Relaxed crystal structures

Ag2Pd3Se4 (P21/c), relaxed in HSE06:
{"group": "P2_1/c", "cell": {"a": 5.695, "b": 10.574, "c": 6.412, "beta": 114.33}, "sites": [["Ag", "4e", 0.8563, 0.1952, 0.4955], ["Pd", "2d", 0.5, 0, 0.5], ["Pd", "4e", 0.2218, 0.1284, 0.98], ["Se", "4e", 0.044, 0.0476, 0.2439], ["Se", "4e", 0.4384, 0.1845, 0.7235]]}

Tl2PdSe2 (Pbam), relaxed in HSE06:
{"group": "Pbam", "cell": {"a": 11.441, "b": 6.264, "c": 3.695}, "sites": [["Pd", "2a", 0, 0, 0], ["Tl", "4g", 0.1532, 0.3965, 0], ["Se", "4h", 0.8894, 0.171, 0.5]]}

Tl2PdSe2 (Pm-3m), relaxed in HSE06:
{"group": "Pm-3m", "cell": {"a": 9.453}, "sites": [["Tl", "12i", 0, 0.2666, 0.2666], ["Pd", "6f", 0.2365, 0.5, 0.5], ["Se", "12j", 0.5, 0.2365, 0.2365]]}

Bi2Pd3Se6 (I-43m), relaxed in HSE06:
{"group": "I-43m", "cell": {"a": 11.997}, "sites": [["Pd", "12e", 0.2078, 0, 0], ["Se", "24g", 0.2062, 0.2062, 0.9979], ["Bi", "8c", 0.2213, 0.2213, 0.2213]]}

Tl2Pd3Se4 (P21/c), relaxed in HSE06:
{"group": "P2_1/c", "cell": {"a": 5.587, "b": 11.001, "c": 7.051, "beta": 105.41}, "sites": [["Tl", "4e", 0.7995, 0.1825, 0.4014], ["Pd", "2d", 0.5, 0, 0.5], ["Pd", "4e", 0.1707, 0.1415, 0.9369], ["Se", "4e", 0.1006, 0.0265, 0.2203], ["Se", "4e", 0.3681, 0.1853, 0.6563]]}

PdSe5 (R-3), relaxed in HSE06:
{"group": "R-3", "cell": {"a": 17.706, "c": 13.858}, "sites": [["Pd", "18f", 0.205, 0.1515, 0.9988], ["Se", "18f", 0.2352, 0.0653, 0.1143], ["Se", "18f", 0.1716, 0.2352, 0.1153], ["Se", "18f", 0.1404, 0.0462, 0.2445], ["Se", "18f", 0.275, 0.3812, 0.0738], ["Se", "18f", 0.2199, 0.0751, 0.3848]]}

KPdSe2 (R-3m), relaxed in r2SCAN:
{"group": "R-3m", "cell": {"a": 16.752, "c": 8.924}, "sites": [["K", "18f", 0.2398, 0, 0], ["Pd", "18g", 0.1933, 0, 0.5], ["Se", "18h", 0.1216, 0.8784, 0.6934], ["Se", "18h", 0.1248, 0.8752, 0.3168]]}

TlPdSe2 (R-3m), relaxed in HSE06:
{"group": "R-3m", "cell": {"a": 16.364, "c": 9.223}, "sites": [["Tl", "18f", 0.2241, 0, 0], ["Pd", "18g", 0.1978, 0, 0.5], ["Se", "18h", 0.1248, 0.8752, 0.3199], ["Se", "18h", 0.126, 0.874, 0.6838]]}

Tl2Pd5Se6 (P42/mnm), relaxed in r2SCAN:
{"group": "P4_2/mnm", "cell": {"a": 9.757, "c": 6.794}, "sites": [["Pd", "2a", 0, 0, 0], ["Pd", "8i", 0.3238, 0.0693, 0], ["Se", "8j", 0.1391, 0.1391, 0.2285], ["Se", "4d", 0, 0.5, 0.25], ["Tl", "4f", 0.368, 0.368, 0]]}

K7Pd6Se12I (R3m), relaxed in r2SCAN:
{"group": "R3m", "cell": {"a": 16.608, "c": 9.214}, "sites": [["K", "18c", 0.2231, -0.0025, 0], ["Pd", "18c", 0.1952, -0.0028, 0.5041], ["Se", "9b", 0.1278, 0.8722, 0.6883], ["Se", "9b", 0.8782, 0.1218, 0.3191], ["Se", "9b", 0.1278, 0.8722, 0.3237], ["Se", "9b", 0.8785, 0.1215, 0.6826], ["I", "3a", 0, 0, 0.9865], ["K", "3a", 0, 0, 0.3621]]}

K7Pd6Se12I (R3m), relaxed in HSE06:
{"group": "R3m", "cell": {"a": 16.608, "c": 9.273}, "sites": [["K", "18c", 0.2222, 0.9975, 0], ["Pd", "18c", 0.1961, 0.9974, 0.5051], ["Se", "9b", 0.1282, 0.8718, 0.6856], ["Se", "9b", 0.878, 0.122, 0.3235], ["Se", "9b", 0.1279, 0.8721, 0.3267], ["Se", "9b", 0.8778, 0.1222, 0.6816], ["I", "3a", 0, 0, 0.9878], ["K", "3a", 0, 0, 0.3576]]}

K8Pd6Se13 (R-3m), relaxed in r2SCAN:
{"group": "R-3m", "cell": {"a": 16.419, "c": 9.56}, "sites": [["K", "18f", 0.2135, 0, 0], ["Pd", "18g", 0.1972, 0, 0.5], ["Se", "18h", 0.126, 0.874, 0.6788], ["Se", "18h", 0.1243, 0.8757, 0.324], ["Se", "3a", 0, 0, 0], ["K", "6c", 0, 0, 0.3147]]}

K8Pd6SiSe12F6 (R-3m), relaxed in HSE06:
{"group": "R-3m", "cell": {"a": 16.545, "c": 10.001}, "sites": [["K", "18f", 0.2243, 0, 0], ["Pd", "18g", 0.1989, 0, 0.5], ["Se", "18h", 0.1251, 0.8749, 0.669], ["Se", "18h", 0.1249, 0.8751, 0.3321], ["Si", "3a", 0, 0, 0], ["F", "18h", 0.0484, 0.9516, 0.0961], ["K", "6c", 0, 0, 0.3227]]}

K7Pd6(Se2)3(BF4)Se6 (R3m), relaxed in r2SCAN:
{"group": "R3m", "cell": {"a": 16.648, "c": 9.165}, "sites": [["K", "18c", 0.2263, 0.9949, 0], ["Pd", "18c", 0.1936, 0.9959, 0.5033], ["Se", "9b", 0.1285, 0.8715, 0.6887], ["Se", "9b", 0.8806, 0.1194, 0.3165], ["Se", "9b", 0.1295, 0.8705, 0.323], ["Se", "9b", 0.8801, 0.1199, 0.6827], ["B", "3a", 0, 0, -0.0344], ["F", "9b", 0.0457, 0.9543, 0.0235], ["F", "3a", 0, 0, 0.8178], ["K", "3a", 0, 0, 0.32]]}

Rb7Pd6Se12I (R3m), relaxed in HSE06:
{"group": "R3m", "cell": {"a": 16.874, "c": 9.452}, "sites": [["Rb", "18c", 0.2233, 0.9985, 0], ["Pd", "18c", 0.1966, 0.9983, 0.5033], ["Se", "9b", 0.125, 0.875, 0.6798], ["Se", "9b", 0.8784, 0.1216, 0.3258], ["Se", "9b", 0.1276, 0.8724, 0.3301], ["Se", "9b", 0.8769, 0.1231, 0.6757], ["I", "3a", 0, 0, 0.985], ["Rb", "3a", 0, 0, 0.3615]]}

K4Tl3Pd6Se12I (R3), relaxed in HSE06:
{"group": "R3", "cell": {"a": 16.55, "c": 9.276}, "sites": [["K", "9b", 0.2154, 0.9947, 0], ["Tl", "9b", 0.7721, 0.9999, -0.0017], ["Pd", "9b", 0.195, 0.9954, 0.5067], ["Pd", "9b", 0.8005, 0.9976, 0.5053], ["Se", "9b", 0.1278, 0.868, 0.6869], ["Se", "9b", 0.8804, 0.1221, 0.3243], ["Se", "9b", 0.128, 0.8711, 0.3268], ["Se", "9b", 0.8788, 0.1219, 0.6828], ["I", "3a", 0, 0, 0.9781], ["K", "3a", 0, 0, 0.3487]]}

Na3TlPd10Se12 (Amm2), relaxed in HSE06:
{"group": "Amm2", "cell": {"a": 6.677, "b": 13.49, "c": 13.856}, "sites": [["Pd", "2a", 0, 0, 0], ["Pd", "2b", 0.5, 0, 0.5224], ["Pd", "4d", 0, 0.1237, 0.2015], ["Pd", "4d", 0, 0.1317, 0.8144], ["Pd", "4e", 0.5, 0.2013, 0.6441], ["Pd", "4e", 0.5, 0.1892, 0.3885], ["Se", "4c", 0.233, 0, 0.1361], ["Se", "4c", 0.2321, 0, 0.8615], ["Se", "8f", 0.2713, 0.1434, 0.5191], ["Se", "8f", 0.2508, 0.2427, 0.2649], ["Tl", "2a", 0, 0, 0.3788], ["Na", "2a", 0, 0, 0.6398], ["Na", "4e", 0.5, 0.1287, 0.0031]]}
